Relaxed structures from a DFT study of the reaction GaH(g) + NH2* → NH(GaH2)* (insertion in a surface bond) at a surface Al atom on otherwise H-covered AlN(0001)

They can include metastable forms and reference structures, such as a clean host or a free molecule. Learned potentials proposed many of the starting structures, and made any amorphous part.

A slab (Al48B3F9GaH20N49), relaxed in r2SCAN+rVV10 with the first 45 atoms held:
130
Lattice="10.7519 0 0 -5.3759 9.3114 0 0 0 27.5" pbc="T T F"
F 3.006 1.156 6
F 8.248 2.026 6
F -0.502 3.026 6
F -2.37 4.259 6
F 2.872 5.129 6
F 4.874 6.13 6
F 3.006 7.363 6
F -2.504 8.233 6
F -0.502 9.234 6
B 3.584 0 6.457
B -1.792 3.104 6.457
B 3.584 6.208 6.457
H 8.96 0 6.987
H 0.896 1.552 6.987
H 6.272 1.552 6.987
H 3.584 3.104 6.987
H 0.896 4.656 6.987
H 6.272 4.656 6.987
H -1.792 6.208 6.987
H -4.48 7.76 6.987
H 0.896 7.76 6.987
N 3.584 0 7.997
N 8.96 0 7.997
N 0.896 1.552 7.997
N 6.272 1.552 7.997
N -1.792 3.104 7.997
N 3.584 3.104 7.997
N 0.896 4.656 7.997
N 6.272 4.656 7.997
N -1.792 6.208 7.997
N 3.584 6.208 7.997
N -4.48 7.76 7.997
N 0.896 7.76 7.997
Al 1.792 0 8.585
Al 7.168 0 8.585
Al -0.896 1.552 8.585
Al 4.48 1.552 8.585
Al 1.792 3.104 8.585
Al 7.168 3.104 8.585
Al -0.896 4.656 8.585
Al 4.48 4.656 8.585
Al -3.584 6.208 8.585
Al 1.792 6.208 8.585
Al -0.896 7.76 8.585
Al 4.48 7.76 8.585
N -0.895 1.549 10.478
N 4.482 1.558 10.467
N 1.79 3.105 10.458
N 7.167 3.114 10.472
N 4.484 4.649 10.466
N -0.895 4.666 10.481
N -3.582 6.207 10.467
N 1.785 6.209 10.475
N -0.894 7.752 10.468
N 4.486 7.76 10.473
N -3.594 9.309 10.465
N 1.794 9.303 10.462
Al 0.902 1.549 11.088
Al 6.278 1.556 11.062
Al -1.79 3.11 11.09
Al 3.583 3.109 11.089
Al 0.897 4.657 11.092
Al 6.264 4.661 11.102
Al -1.793 6.216 11.108
Al 3.586 6.2 11.083
Al -4.477 7.759 11.099
Al 0.885 7.753 11.099
Al -1.797 9.307 11.071
Al 3.59 9.304 11.085
N 6.296 1.555 12.919
N 3.573 0 12.951
N 0.904 1.549 12.96
N -1.784 3.114 13.011
N 3.574 3.103 12.957
N 0.901 4.658 12.968
N 6.255 4.661 12.985
N -1.796 6.227 12.995
N 3.585 6.189 12.978
N -4.474 7.753 12.974
N 0.876 7.759 12.987
N 3.594 9.297 12.965
Al 7.166 0.007 13.541
Al 4.497 1.55 13.52
Al 1.792 0 13.61
Al -0.868 1.528 13.554
Al 1.79 3.097 13.605
Al 7.137 3.108 13.563
Al 4.463 4.626 13.638
Al -0.874 4.699 13.583
Al 1.792 6.203 13.583
Al 7.161 6.206 13.63
Al 4.493 7.734 13.577
Al -0.925 7.792 13.637
N 4.578 1.555 15.347
N 1.81 9.308 15.411
N 1.768 0 15.479
N 9.85 1.533 15.461
N 1.763 3.102 15.465
N 7.173 3.114 15.459
N 4.439 4.597 15.544
N -0.886 4.683 15.489
N 1.779 6.219 15.47
N 7.158 6.199 15.499
N 4.474 7.731 15.462
N -0.923 7.828 15.56
Al -1.78 3.113 15.718
Al 3.584 9.286 15.945
Al 0.891 7.785 15.964
Al 6.296 1.545 16.094
Al 0.914 4.646 16.143
Al 3.573 6.178 16.059
Al -4.473 7.758 16.141
Al 3.545 0.187 16.173
Al 0.939 1.554 16.23
Al 3.546 2.931 16.162
Al 6.256 4.651 16.169
Al -1.816 6.238 16.194
H 6.453 1.431 17.683
H 1.009 4.723 17.74
H 6.146 7.757 17.738
H 1.143 7.873 17.709
H 3.421 9.163 17.687
H 0.554 1.599 17.775
H 6.252 4.611 17.764
H -1.753 6.187 17.782
N 3.488 6.377 17.976
H 2.995 5.585 18.393
H 4.43 6.377 18.371
Ga 2.571 8.022 18.532
H 2.405 8.354 20.009

A slab (Al48B3F9GaH20N49), relaxed in r2SCAN+rVV10 with the first 45 atoms held:
130
Lattice="10.7519 0 0 -5.3759 9.3114 0 0 0 27.5" pbc="T T F"
F 3.006 1.156 6
F 8.248 2.026 6
F -0.502 3.026 6
F -2.37 4.259 6
F 2.872 5.129 6
F 4.874 6.13 6
F 3.006 7.363 6
F -2.504 8.233 6
F -0.502 9.234 6
B 3.584 0 6.457
B -1.792 3.104 6.457
B 3.584 6.208 6.457
H 8.96 0 6.987
H 0.896 1.552 6.987
H 6.272 1.552 6.987
H 3.584 3.104 6.987
H 0.896 4.656 6.987
H 6.272 4.656 6.987
H -1.792 6.208 6.987
H -4.48 7.76 6.987
H 0.896 7.76 6.987
N 3.584 0 7.997
N 8.96 0 7.997
N 0.896 1.552 7.997
N 6.272 1.552 7.997
N -1.792 3.104 7.997
N 3.584 3.104 7.997
N 0.896 4.656 7.997
N 6.272 4.656 7.997
N -1.792 6.208 7.997
N 3.584 6.208 7.997
N -4.48 7.76 7.997
N 0.896 7.76 7.997
Al 1.792 0 8.585
Al 7.168 0 8.585
Al -0.896 1.552 8.585
Al 4.48 1.552 8.585
Al 1.792 3.104 8.585
Al 7.168 3.104 8.585
Al -0.896 4.656 8.585
Al 4.48 4.656 8.585
Al -3.584 6.208 8.585
Al 1.792 6.208 8.585
Al -0.896 7.76 8.585
Al 4.48 7.76 8.585
N 1.784 -0.001 10.467
N -0.893 1.549 10.479
N 4.481 1.558 10.466
N 1.792 3.103 10.461
N 7.165 3.108 10.475
N 4.484 4.648 10.467
N -0.894 4.661 10.479
N -3.584 6.208 10.462
N 1.784 6.207 10.471
N -0.894 7.753 10.469
N 4.486 7.764 10.471
N 1.792 9.308 10.464
Al 3.581 0 11.078
Al 0.903 1.549 11.092
Al 6.267 1.555 11.078
Al -1.792 3.107 11.091
Al 3.585 3.104 11.096
Al 0.899 4.654 11.091
Al 6.267 4.661 11.094
Al -1.794 6.213 11.097
Al 3.585 6.203 11.074
Al -4.476 7.762 11.098
Al 0.889 7.754 11.093
Al 3.588 9.307 11.086
N 6.271 1.554 12.946
N 3.579 0.001 12.961
N 0.905 1.549 12.968
N -1.79 3.108 13.012
N 3.579 3.102 12.968
N 0.904 4.654 12.967
N 6.264 4.664 12.971
N -1.797 6.217 12.976
N 3.585 6.2 12.961
N -4.472 7.758 12.973
N 0.887 7.758 12.975
N 3.587 9.303 12.967
Al 7.159 0.009 13.549
Al -0.87 1.528 13.555
Al 4.478 1.55 13.585
Al 1.796 3.099 13.613
Al 7.128 3.108 13.565
Al 4.473 4.644 13.605
Al -0.874 4.693 13.576
Al 1.797 6.202 13.576
Al 7.166 6.209 13.621
Al 4.493 7.741 13.572
Al -0.915 7.773 13.606
Al -3.577 9.31 13.617
N 7.168 0.002 15.421
N 4.516 1.557 15.443
N 1.784 0.005 15.489
N 9.844 1.533 15.471
N 1.776 3.097 15.477
N 7.157 3.11 15.463
N 4.47 4.648 15.486
N -0.884 4.667 15.476
N -3.583 6.208 15.487
N 1.792 6.212 15.462
N 4.476 7.749 15.454
N -0.898 7.77 15.5
Al -1.796 3.112 15.713
Al 3.586 6.193 16.044
Al 0.895 7.769 15.959
Al 3.57 9.286 15.953
Al 6.272 1.548 16.134
Al 0.914 4.645 16.147
Al -4.469 7.762 16.145
Al 3.578 0.056 16.185
Al 0.919 1.552 16.19
Al 3.575 3.059 16.168
Al 6.262 4.669 16.156
Al -1.806 6.221 16.177
H 6.473 1.449 17.718
H 6.246 4.641 17.75
H 0.963 4.748 17.741
H 6.124 7.744 17.737
H 1.14 7.853 17.704
H 3.412 9.151 17.691
H 0.683 1.58 17.763
H -1.74 6.174 17.763
N 3.501 6.368 17.961
H 3.029 5.556 18.365
H 4.446 6.376 18.351
Ga 2.566 7.994 18.533
H 2.4 8.327 20.009

A slab (Al48B3F9GaH20N49), relaxed in r2SCAN+rVV10 with the first 45 atoms held:
130
Lattice="10.7519 0 0 -5.3759 9.3114 0 0 0 27.5" pbc="T T F"
F 3.006 1.156 6
F 8.248 2.026 6
F -0.502 3.026 6
F -2.37 4.259 6
F 2.872 5.129 6
F 4.874 6.13 6
F 3.006 7.363 6
F -2.504 8.233 6
F -0.502 9.234 6
B 3.584 0 6.457
B -1.792 3.104 6.457
B 3.584 6.208 6.457
H 8.96 0 6.987
H 0.896 1.552 6.987
H 6.272 1.552 6.987
H 3.584 3.104 6.987
H 0.896 4.656 6.987
H 6.272 4.656 6.987
H -1.792 6.208 6.987
H -4.48 7.76 6.987
H 0.896 7.76 6.987
N 3.584 0 7.997
N 8.96 0 7.997
N 0.896 1.552 7.997
N 6.272 1.552 7.997
N -1.792 3.104 7.997
N 3.584 3.104 7.997
N 0.896 4.656 7.997
N 6.272 4.656 7.997
N -1.792 6.208 7.997
N 3.584 6.208 7.997
N -4.48 7.76 7.997
N 0.896 7.76 7.997
Al 1.792 0 8.585
Al 7.168 0 8.585
Al -0.896 1.552 8.585
Al 4.48 1.552 8.585
Al 1.792 3.104 8.585
Al 7.168 3.104 8.585
Al -0.896 4.656 8.585
Al 4.48 4.656 8.585
Al -3.584 6.208 8.585
Al 1.792 6.208 8.585
Al -0.896 7.76 8.585
Al 4.48 7.76 8.585
N 9.856 1.548 10.477
N 4.485 1.557 10.469
N 1.789 3.104 10.458
N 7.167 3.111 10.475
N 4.482 4.65 10.468
N -0.893 4.664 10.479
N -3.583 6.207 10.472
N 1.784 6.21 10.473
N -0.891 7.753 10.466
N 4.483 7.761 10.473
N -3.593 9.31 10.466
N 1.793 9.304 10.458
Al 0.899 1.55 11.088
Al 6.281 1.548 11.071
Al -1.787 3.108 11.09
Al 3.581 3.105 11.085
Al 0.9 4.659 11.094
Al 6.262 4.655 11.094
Al -1.784 6.217 11.098
Al 3.58 6.203 11.082
Al -4.482 7.764 11.095
Al 0.889 7.758 11.106
Al -1.794 9.306 11.072
Al 3.583 9.306 11.089
N 6.3 1.547 12.932
N 0.902 1.548 12.96
N -1.781 3.112 13.011
N 3.573 3.098 12.952
N 0.904 4.66 12.968
N 6.252 4.655 12.983
N -1.785 6.227 12.982
N 3.577 6.193 12.976
N -4.481 7.76 12.978
N 0.882 7.765 12.987
N -1.799 9.309 12.953
N 3.583 9.299 12.963
Al 4.501 1.549 13.525
Al 7.146 3.097 13.549
Al 1.798 0.01 13.592
Al -0.874 1.516 13.57
Al 1.789 3.098 13.605
Al 4.445 4.628 13.612
Al -0.868 4.697 13.579
Al -3.578 6.208 13.563
Al 1.782 6.215 13.606
Al 4.468 7.748 13.577
Al -0.904 7.791 13.648
Al 1.793 9.309 13.605
N 4.574 1.55 15.353
N 7.159 6.199 15.439
N 7.186 0.001 15.467
N 9.856 1.535 15.46
N 1.77 3.092 15.462
N 7.18 3.134 15.467
N 4.441 4.597 15.528
N -0.884 4.689 15.487
N 1.781 6.216 15.48
N 4.471 7.733 15.462
N -3.608 9.305 15.487
N -0.933 7.816 15.552
Al -1.762 3.11 15.719
Al 6.262 7.749 15.949
Al 6.245 4.664 15.973
Al 3.569 0.154 16.14
Al 6.295 1.54 16.122
Al 0.927 4.647 16.15
Al 3.556 6.185 16.055
Al 3.577 9.301 16.136
Al 0.914 1.563 16.218
Al 3.539 2.914 16.189
Al -1.806 6.24 16.162
Al 0.892 7.784 16.162
H 6.377 1.674 17.707
H 0.983 4.643 17.746
H 6.204 4.907 17.718
H -1.989 6.138 17.748
H 6.224 7.523 17.703
H 3.641 9.202 17.729
H 0.64 1.544 17.78
H 0.967 7.767 17.755
N 3.747 6.25 17.974
H 3.317 7.114 18.317
H 3.227 5.492 18.418
Ga 5.623 6.231 18.546
H 5.991 6.217 20.023

A slab (Al48B3F9GaH20N49), relaxed in r2SCAN+rVV10 with the first 45 atoms held:
130
Lattice="10.7519 0 0 -5.3759 9.3114 0 0 0 27.5" pbc="T T F"
F 3.006 1.156 6
F 8.248 2.026 6
F -0.502 3.026 6
F -2.37 4.259 6
F 2.872 5.129 6
F 4.874 6.13 6
F 3.006 7.363 6
F -2.504 8.233 6
F -0.502 9.234 6
B 3.584 0 6.457
B -1.792 3.104 6.457
B 3.584 6.208 6.457
H 8.96 0 6.987
H 0.896 1.552 6.987
H 6.272 1.552 6.987
H 3.584 3.104 6.987
H 0.896 4.656 6.987
H 6.272 4.656 6.987
H -1.792 6.208 6.987
H -4.48 7.76 6.987
H 0.896 7.76 6.987
N 3.584 0 7.997
N 8.96 0 7.997
N 0.896 1.552 7.997
N 6.272 1.552 7.997
N -1.792 3.104 7.997
N 3.584 3.104 7.997
N 0.896 4.656 7.997
N 6.272 4.656 7.997
N -1.792 6.208 7.997
N 3.584 6.208 7.997
N -4.48 7.76 7.997
N 0.896 7.76 7.997
Al 1.792 0 8.585
Al 7.168 0 8.585
Al -0.896 1.552 8.585
Al 4.48 1.552 8.585
Al 1.792 3.104 8.585
Al 7.168 3.104 8.585
Al -0.896 4.656 8.585
Al 4.48 4.656 8.585
Al -3.584 6.208 8.585
Al 1.792 6.208 8.585
Al -0.896 7.76 8.585
Al 4.48 7.76 8.585
N 1.785 0 10.468
N -0.894 1.548 10.478
N 4.484 1.557 10.468
N 1.792 3.104 10.46
N 7.165 3.104 10.478
N 4.482 4.648 10.469
N -0.893 4.66 10.478
N -3.584 6.209 10.467
N 1.783 6.209 10.469
N -0.891 7.755 10.466
N 4.483 7.766 10.47
N 1.791 9.309 10.46
Al 6.27 1.547 11.089
Al 0.9 1.551 11.091
Al -1.789 3.105 11.091
Al 3.584 3.1 11.093
Al 0.901 4.657 11.093
Al 6.266 4.655 11.088
Al -1.785 6.214 11.089
Al 3.58 6.207 11.073
Al -4.482 7.766 11.093
Al 0.893 7.759 11.101
Al -1.791 9.31 11.078
Al 3.581 9.309 11.091
N 6.274 1.546 12.962
N 0.903 1.551 12.965
N -1.789 3.106 13.013
N 3.579 3.097 12.966
N 0.906 4.656 12.967
N 6.263 4.657 12.97
N -1.786 6.218 12.964
N 3.578 6.205 12.96
N -4.48 7.763 12.974
N 0.892 7.764 12.977
N -1.792 9.31 12.962
N 3.578 9.305 12.966
Al 1.804 0.009 13.594
Al -0.875 1.516 13.571
Al 4.48 1.546 13.593
Al 1.794 3.1 13.611
Al 7.137 3.096 13.555
Al 4.457 4.648 13.577
Al -0.869 4.692 13.572
Al -3.573 6.211 13.557
Al 1.786 6.214 13.599
Al -0.896 7.773 13.622
Al 4.47 7.754 13.574
Al 1.787 9.309 13.615
N -3.582 6.206 15.432
N 7.172 0.007 15.479
N 4.506 1.548 15.453
N 9.853 1.538 15.465
N 1.786 3.091 15.474
N 7.163 3.127 15.475
N -0.882 4.672 15.472
N 4.469 4.651 15.466
N 1.792 6.207 15.471
N -0.904 7.759 15.499
N 4.476 7.75 15.459
N -3.599 9.309 15.482
Al -1.777 3.108 15.713
Al 6.253 4.678 15.968
Al 3.566 6.202 16.042
Al 6.271 7.755 15.956
Al 3.569 9.304 16.142
Al 3.586 0.026 16.18
Al 6.267 1.536 16.166
Al 0.905 1.557 16.18
Al 3.574 3.053 16.163
Al 0.924 4.647 16.153
Al -1.795 6.222 16.151
Al 0.894 7.767 16.155
H 6.375 1.68 17.747
H 0.93 4.66 17.746
H 6.201 4.903 17.706
H -1.973 6.1 17.736
H 6.225 7.519 17.705
H 0.972 7.736 17.747
H 3.651 9.219 17.734
H 0.776 1.533 17.761
N 3.749 6.237 17.961
H 3.295 7.078 18.327
H 3.25 5.449 18.378
Ga 5.621 6.224 18.539
H 5.99 6.199 20.016

A slab (Al48B3F9GaH20N49), relaxed in r2SCAN+rVV10 with the first 45 atoms held:
130
Lattice="10.7519 0 0 -5.3759 9.3114 0 0 0 27.5" pbc="T T F"
F 3.006 1.156 6
F 8.248 2.026 6
F -0.502 3.026 6
F -2.37 4.259 6
F 2.872 5.129 6
F 4.874 6.13 6
F 3.006 7.363 6
F -2.504 8.233 6
F -0.502 9.234 6
B 3.584 0 6.457
B -1.792 3.104 6.457
B 3.584 6.208 6.457
H 8.96 0 6.987
H 0.896 1.552 6.987
H 6.272 1.552 6.987
H 3.584 3.104 6.987
H 0.896 4.656 6.987
H 6.272 4.656 6.987
H -1.792 6.208 6.987
H -4.48 7.76 6.987
H 0.896 7.76 6.987
N 3.584 0 7.997
N 8.96 0 7.997
N 0.896 1.552 7.997
N 6.272 1.552 7.997
N -1.792 3.104 7.997
N 3.584 3.104 7.997
N 0.896 4.656 7.997
N 6.272 4.656 7.997
N -1.792 6.208 7.997
N 3.584 6.208 7.997
N -4.48 7.76 7.997
N 0.896 7.76 7.997
Al 1.792 0 8.585
Al 7.168 0 8.585
Al -0.896 1.552 8.585
Al 4.48 1.552 8.585
Al 1.792 3.104 8.585
Al 7.168 3.104 8.585
Al -0.896 4.656 8.585
Al 4.48 4.656 8.585
Al -3.584 6.208 8.585
Al 1.792 6.208 8.585
Al -0.896 7.76 8.585
Al 4.48 7.76 8.585
N 7.167 0.001 10.469
N 9.859 1.536 10.471
N 4.483 1.552 10.479
N 1.789 3.103 10.459
N 7.16 3.094 10.461
N -0.895 4.664 10.467
N 4.487 4.651 10.472
N -3.584 6.216 10.457
N 1.781 6.211 10.466
N -0.892 7.765 10.481
N 4.484 7.767 10.465
N -3.585 9.308 10.486
Al 3.585 0.004 11.109
Al 0.893 1.55 11.089
Al 6.273 1.552 11.106
Al 3.583 3.101 11.078
Al 8.958 3.098 11.064
Al 0.895 4.66 11.086
Al 6.29 4.652 11.074
Al -1.792 6.214 11.084
Al 3.58 6.216 11.068
Al 0.899 7.76 11.101
Al 6.261 7.759 11.105
Al 3.583 9.3 11.106
N 3.578 3.108 12.949
N 8.961 3.092 12.94
N 6.317 4.655 12.934
N 3.576 6.212 12.948
N 3.582 0.015 13.05
N 0.893 1.555 12.965
N 6.269 1.556 12.994
N 0.897 4.655 12.959
N -1.793 6.221 12.952
N 0.901 7.759 12.982
N 6.249 7.757 12.991
N 3.575 9.286 12.986
Al -0.909 4.654 13.545
Al 4.518 4.666 13.486
Al 1.744 -0.001 13.588
Al 7.165 0 13.634
Al 9.841 1.538 13.567
Al 4.492 1.61 13.609
Al 1.789 3.108 13.573
Al 7.19 3.103 13.604
Al -3.577 6.212 13.598
Al 1.793 6.201 13.594
Al -0.876 7.733 13.589
Al 4.458 7.734 13.652
N 4.582 4.65 15.302
N 9.854 1.507 15.419
N -0.919 4.668 15.395
N 1.758 0.012 15.509
N 7.149 0.003 15.502
N 1.786 3.113 15.46
N 7.212 3.089 15.49
N -3.563 6.227 15.46
N 1.776 6.175 15.487
N -0.89 7.773 15.493
N 4.438 1.636 15.56
N 4.435 7.673 15.568
Al 3.573 0.023 15.737
Al 0.829 4.643 16.041
Al 0.854 1.581 16.068
Al -1.743 3.087 16.079
Al 3.562 3.291 16.058
Al 6.319 4.66 16.063
Al 3.566 6.033 16.067
Al -1.796 6.193 16.132
Al 6.292 1.566 16.194
Al 6.257 7.718 16.189
Al 0.917 7.758 16.172
Al 3.57 9.293 16.162
N 3.395 4.641 17.533
H 0.765 1.83 17.727
H 0.645 4.418 17.698
H 6.165 4.674 17.658
H -1.713 6.095 17.722
H 9.021 0.116 17.751
H 6.202 1.592 17.782
H 0.952 7.678 17.761
H -4.413 7.777 17.775
H 4.284 4.647 18.042
H 2.659 4.647 18.234
Ga -0.564 3.11 18.282
H -0.169 3.13 19.777
